Relaxed structures: Fd-3m C(111) on C2/m Ga2O3(100)

10 cells of C(111) on 3 of Ga2O3(100), with [2-31] along [011]; the film is strained by +1.2% and −4.6% in the plane and +0.2% along its normal. The learned potential PET-MAD placed the film on the substrate, for up to three pairs of terminations. DFT then relaxed up to 6 Å on each side of the interface, with the rest of the substrate held and the rest of the film rigid, and the same atoms of each slab alone.

The interface (C140Ga48H10O72), relaxed in r2SCAN+rVV10:
270
Lattice="3.0397 5.807 0 -6.0793 5.807 0 0 0 50.4" pbc="T T F"
O -4.562 7.026 6.539
O -1.522 7.026 6.539
O 1.518 7.026 6.539
O -4.56 4.522 6.558
O -1.52 4.522 6.558
O 1.52 4.522 6.558
Ga -3.041 5.777 6.816
Ga -0.002 5.777 6.816
Ga -3.041 11.584 6.816
Ga -1.52 2.866 7.417
Ga -4.56 8.673 7.417
Ga -1.52 8.673 7.417
O 0 2.854 8.479
O -3.04 8.661 8.479
O -0.001 8.661 8.479
O -3.04 5.8 8.707
O 0 5.8 8.707
O -3.04 11.607 8.707
Ga -4.559 5.769 9.721
Ga -1.52 5.769 9.721
Ga 1.52 5.768 9.721
Ga -3.042 2.958 10.427
Ga -0.002 2.958 10.427
Ga -3.042 8.765 10.427
O -1.521 1.573 10.632
O -1.522 4.153 10.562
O 1.518 4.153 10.562
O -4.561 7.38 10.632
O -1.521 7.38 10.632
O -1.522 9.96 10.562
O 0 0.141 12.539
O 0 2.749 12.451
O -3.04 5.948 12.539
O 0 5.948 12.539
O -3.04 8.556 12.451
O 0 8.556 12.451
Ga -4.559 7.16 12.619
Ga -1.52 7.16 12.619
Ga 1.52 7.16 12.619
Ga -3.04 4.341 13.427
Ga 0 4.341 13.427
Ga -3.04 10.148 13.427
O -1.52 1.485 14.549
O -1.52 4.299 14.466
O 1.52 4.299 14.466
O -4.559 7.292 14.549
O -1.52 7.292 14.549
O -1.52 10.106 14.466
Ga 0 1.442 15.588
Ga -3.04 7.249 15.588
Ga 0 7.249 15.588
Ga -4.559 4.431 16.396
Ga -1.52 4.431 16.396
Ga 1.52 4.43 16.396
O -3.04 5.643 16.476
O 0 5.643 16.476
O -3.04 11.45 16.476
O -3.04 3.035 16.564
O 0 3.035 16.564
O -3.04 8.842 16.564
O -1.52 4.206 18.392
O 1.52 4.206 18.392
O -1.52 10.013 18.392
O -1.52 1.599 18.48
O -4.559 7.405 18.48
O -1.52 7.405 18.48
Ga 0 2.811 18.56
Ga -3.04 8.618 18.56
Ga 0 8.618 18.56
Ga -4.559 5.799 19.368
Ga -1.52 5.799 19.368
Ga 1.52 5.799 19.368
O -3.04 5.756 20.407
O 0 5.756 20.407
O -3.04 11.563 20.407
O -3.04 2.942 20.491
O 0 2.942 20.491
O -3.04 8.749 20.491
Ga -1.52 2.9 21.529
Ga -4.559 8.707 21.529
Ga -1.52 8.707 21.529
Ga 0 0.081 22.337
Ga -3.04 5.888 22.337
Ga 0 5.888 22.337
O -4.559 7.1 22.417
O -1.52 7.1 22.417
O 1.52 7.1 22.417
O -4.559 4.492 22.505
O -1.52 4.492 22.505
O 1.52 4.492 22.505
O -3.017 3.067 24.329
O -3.008 5.643 24.28
O -0.047 5.65 24.302
O -3.06 8.9 24.355
O -3.04 11.532 24.388
O 0.008 3.072 24.471
Ga 1.517 4.326 24.532
Ga -1.502 10.098 24.486
Ga -1.508 4.271 24.568
Ga -3.106 7.266 25.109
Ga -0.134 7.275 25.15
Ga -0.061 1.538 25.459
O -1.645 7.268 26.241
O -4.435 6.92 26.301
O 1.267 7.092 26.252
O -4.36 4.213 26.363
O 1.625 4.404 26.446
O -1.434 4.533 26.579
O -0.019 2.494 27.315
Ga -2.826 10.341 27.325
Ga -2.851 4.36 27.741
Ga 0.215 4.316 27.758
Ga -1.781 7.123 28.048
Ga -1.55 1.648 28.057
Ga -4.659 7.439 28.077
O -4.332 5.253 28.544
O 2.351 5.761 28.514
O -0.13 6.191 28.508
O -0.62 8.571 28.532
O -3.204 8.909 28.486
C 0.506 3.928 29.868
C -1.94 4.492 29.884
C 2.35 5.67 29.945
C -3.14 9.11 29.931
C -1.332 2.152 29.953
C -4.344 5.108 29.956
C -0.101 6.221 29.968
C -2.493 6.819 29.96
C -4.945 7.399 29.985
C -0.678 8.579 29.976
C 1.517 2.957 30.435
C -0.91 3.526 30.377
C 0.924 5.253 30.439
C -1.512 5.826 30.439
C -2.72 10.493 30.412
C -0.284 1.213 30.467
C -3.313 4.128 30.451
C -3.918 6.45 30.476
C 0.321 7.59 30.482
C -2.103 8.169 30.464
C -0.286 1.206 32.002
C 1.538 2.961 31.99
C -0.897 3.527 31.973
C -3.326 4.114 31.998
C 0.93 5.269 31.991
C -1.5 5.842 32
C -3.919 6.437 32.008
C 0.316 7.585 32.01
C -2.104 8.177 32.007
C -2.718 10.496 31.985
C 0.127 2.564 32.504
C -2.306 3.139 32.506
C 1.951 4.306 32.509
C -0.481 4.875 32.504
C -2.909 5.464 32.518
C -5.341 6.047 32.508
C 1.342 6.622 32.517
C -1.091 7.2 32.517
C -3.52 7.795 32.513
C -1.697 9.532 32.511
C 0.133 2.56 34.052
C -2.299 3.141 34.052
C 1.956 4.302 34.052
C -0.475 4.883 34.052
C -2.907 5.464 34.052
C -5.339 6.045 34.052
C 1.349 6.625 34.052
C -1.083 7.206 34.052
C -3.515 7.787 34.052
C -1.691 9.529 34.052
C -1.283 2.173 34.569
C 0.54 3.915 34.569
C -1.891 4.495 34.569
C -4.323 5.076 34.569
C 2.364 5.657 34.569
C -0.068 6.238 34.569
C -2.499 6.818 34.569
C -4.931 7.399 34.569
C -0.675 8.56 34.569
C -3.107 9.141 34.569
C -1.286 2.173 36.112
C 0.538 3.915 36.112
C -1.894 4.496 36.112
C -4.325 5.077 36.112
C 2.362 5.657 36.112
C -0.07 6.238 36.112
C -2.502 6.819 36.112
C -4.934 7.4 36.112
C -0.678 8.561 36.112
C -3.11 9.142 36.112
C -0.27 1.205 36.628
C -0.878 3.528 36.628
C -3.31 4.108 36.628
C 0.946 5.27 36.628
C -1.486 5.85 36.628
C -3.918 6.431 36.628
C 0.338 7.593 36.628
C -2.094 8.173 36.628
C -4.526 8.754 36.628
C -2.702 10.496 36.628
C -0.273 1.206 38.171
C -0.881 3.528 38.171
C -3.312 4.109 38.171
C 0.943 5.27 38.171
C -1.488 5.851 38.171
C -3.92 6.432 38.171
C 0.335 7.593 38.171
C -2.096 8.174 38.171
C -4.528 8.755 38.171
C -2.704 10.497 38.171
C 0.135 2.56 38.688
C -2.297 3.14 38.688
C 1.959 4.302 38.688
C -0.473 4.883 38.688
C -2.905 5.463 38.688
C -5.336 6.044 38.688
C 1.351 6.625 38.688
C -1.081 7.205 38.688
C -3.513 7.786 38.688
C -1.689 9.528 38.688
C 0.143 2.56 40.225
C -2.289 3.14 40.225
C 1.966 4.302 40.225
C -0.465 4.882 40.225
C -2.897 5.463 40.225
C -5.329 6.044 40.225
C 1.359 6.624 40.225
C -1.073 7.205 40.225
C -3.505 7.786 40.225
C -1.681 9.528 40.225
C -1.271 2.172 40.74
C 0.553 3.914 40.74
C -1.879 4.495 40.74
C -4.31 5.075 40.74
C 2.377 5.656 40.74
C -0.055 6.237 40.74
C -2.486 6.817 40.74
C -4.918 7.398 40.74
C -0.663 8.559 40.74
C -3.094 9.14 40.74
C -1.264 2.172 42.282
C 0.56 3.914 42.282
C -1.872 4.495 42.282
C -4.304 5.075 42.282
C 2.384 5.656 42.282
C -0.048 6.237 42.282
C -2.48 6.817 42.282
C -4.912 7.398 42.282
C -0.656 8.559 42.282
C -3.088 9.14 42.282
C -0.242 1.204 42.77
C -0.85 3.527 42.77
C -3.282 4.107 42.77
C 0.974 5.269 42.77
C -1.458 5.849 42.77
C -3.89 6.43 42.77
C 0.366 7.592 42.77
C -2.066 8.172 42.77
C -4.498 8.753 42.77
C -2.674 10.495 42.77
H -0.237 1.205 43.87
H -0.845 3.528 43.87
H -3.277 4.108 43.87
H 0.979 5.27 43.87
H -1.453 5.85 43.87
H -3.885 6.431 43.87
H 0.371 7.592 43.87
H -2.061 8.173 43.87
H -4.493 8.754 43.87
H -2.669 10.496 43.87

The strained slab of Fd-3m C(111) alone (C140H10), relaxed in r2SCAN+rVV10:
150
Lattice="3.0397 5.807 0 -6.0793 5.807 0 0 0 28" pbc="T T F"
C -2.817 3.628 6.74
C -3.89 4.615 6.677
C -3.449 5.981 6.72
C -2.071 6.344 6.733
C -1.629 7.709 6.694
C -2.695 8.703 6.732
C -1.432 3.985 6.921
C -1.006 5.355 6.877
C -4.507 6.974 6.879
C -0.259 8.104 6.894
C -4.075 8.345 6.926
C -2.22 10.035 6.86
C 0.256 0.749 7.196
C 0.306 5.776 7.218
C -3.119 10.953 7.618
C 0.638 7.188 7.656
C -0.747 1.641 7.813
C -0.508 3.141 7.783
C 1.087 3.387 7.79
C 1.333 4.892 7.798
C 1.485 2.991 9.318
C -0.863 3.51 9.302
C 0.995 5.241 9.35
C 0.32 7.522 9.271
C -2.751 10.566 9.263
C -0.357 1.27 9.358
C -3.339 4.098 9.411
C -1.512 5.838 9.431
C -3.955 6.439 9.424
C -2.133 8.188 9.428
C -1.704 9.545 9.646
C -2.313 3.123 9.747
C -2.927 5.455 9.689
C -3.535 7.798 9.722
C -0.477 4.878 9.785
C -5.355 6.083 9.796
C -1.115 7.195 9.775
C 0.116 2.574 9.901
C 1.971 4.299 9.885
C 1.332 6.612 9.87
C 0.142 2.562 11.383
C -2.289 3.143 11.383
C 1.966 4.304 11.383
C -0.466 4.885 11.383
C -2.897 5.465 11.383
C -5.329 6.046 11.383
C 1.358 6.627 11.383
C -1.074 7.207 11.383
C -3.505 7.788 11.383
C -1.682 9.53 11.383
C -1.274 2.174 11.9
C 0.55 3.916 11.9
C -1.882 4.497 11.9
C -4.314 5.078 11.9
C 2.374 5.658 11.9
C -0.058 6.239 11.9
C -2.49 6.82 11.9
C -4.921 7.401 11.9
C -0.666 8.562 11.9
C -3.098 9.143 11.9
C -1.276 2.175 13.442
C 0.547 3.917 13.442
C -1.884 4.498 13.442
C -4.316 5.078 13.442
C 2.371 5.659 13.442
C -0.06 6.24 13.442
C -2.492 6.82 13.442
C -4.924 7.401 13.442
C -0.668 8.562 13.442
C -3.1 9.143 13.442
C -0.261 1.206 13.959
C -0.868 3.529 13.959
C -3.3 4.11 13.959
C 0.955 5.271 13.959
C -1.477 5.852 13.959
C -3.908 6.433 13.959
C 0.347 7.594 13.959
C -2.084 8.175 13.959
C -4.516 8.755 13.959
C -2.692 10.498 13.959
C -0.263 1.207 15.502
C -0.871 3.53 15.502
C -3.303 4.111 15.502
C 0.953 5.272 15.502
C -1.479 5.853 15.502
C -3.911 6.433 15.502
C 0.345 7.595 15.502
C -2.087 8.175 15.502
C -4.519 8.756 15.502
C -2.695 10.498 15.502
C 0.145 2.561 16.018
C -2.287 3.142 16.018
C 1.968 4.303 16.018
C -0.463 4.884 16.018
C -2.895 5.465 16.018
C -5.327 6.045 16.018
C 1.361 6.626 16.018
C -1.071 7.207 16.018
C -3.503 7.788 16.018
C -1.679 9.53 16.018
C 0.152 2.561 17.555
C -2.279 3.142 17.555
C 1.976 4.303 17.555
C -0.456 4.884 17.555
C -2.887 5.465 17.555
C -5.319 6.045 17.555
C 1.368 6.626 17.555
C -1.064 7.207 17.555
C -3.495 7.787 17.555
C -1.672 9.529 17.555
C -1.261 2.173 18.071
C 0.563 3.915 18.071
C -1.869 4.496 18.071
C -4.301 5.077 18.071
C 2.387 5.657 18.071
C -0.045 6.238 18.071
C -2.477 6.819 18.071
C -4.909 7.4 18.071
C -0.653 8.561 18.071
C -3.085 9.142 18.071
C -1.254 2.173 19.613
C 0.569 3.915 19.613
C -1.863 4.496 19.613
C -4.294 5.077 19.613
C 2.393 5.657 19.613
C -0.039 6.238 19.613
C -2.47 6.819 19.613
C -4.902 7.399 19.613
C -0.647 8.561 19.613
C -3.078 9.142 19.613
C -0.233 1.205 20.101
C -0.84 3.528 20.101
C -3.272 4.109 20.101
C 0.983 5.27 20.101
C -1.448 5.851 20.101
C -3.88 6.432 20.101
C 0.375 7.593 20.101
C -2.056 8.174 20.101
C -4.488 8.755 20.101
C -2.664 10.497 20.101
H -0.228 1.206 21.201
H -0.836 3.529 21.201
H -3.267 4.11 21.201
H 0.988 5.271 21.201
H -1.443 5.852 21.201
H -3.875 6.433 21.201
H 0.38 7.594 21.201
H -2.051 8.175 21.201
H -4.483 8.755 21.201
H -2.659 10.497 21.201
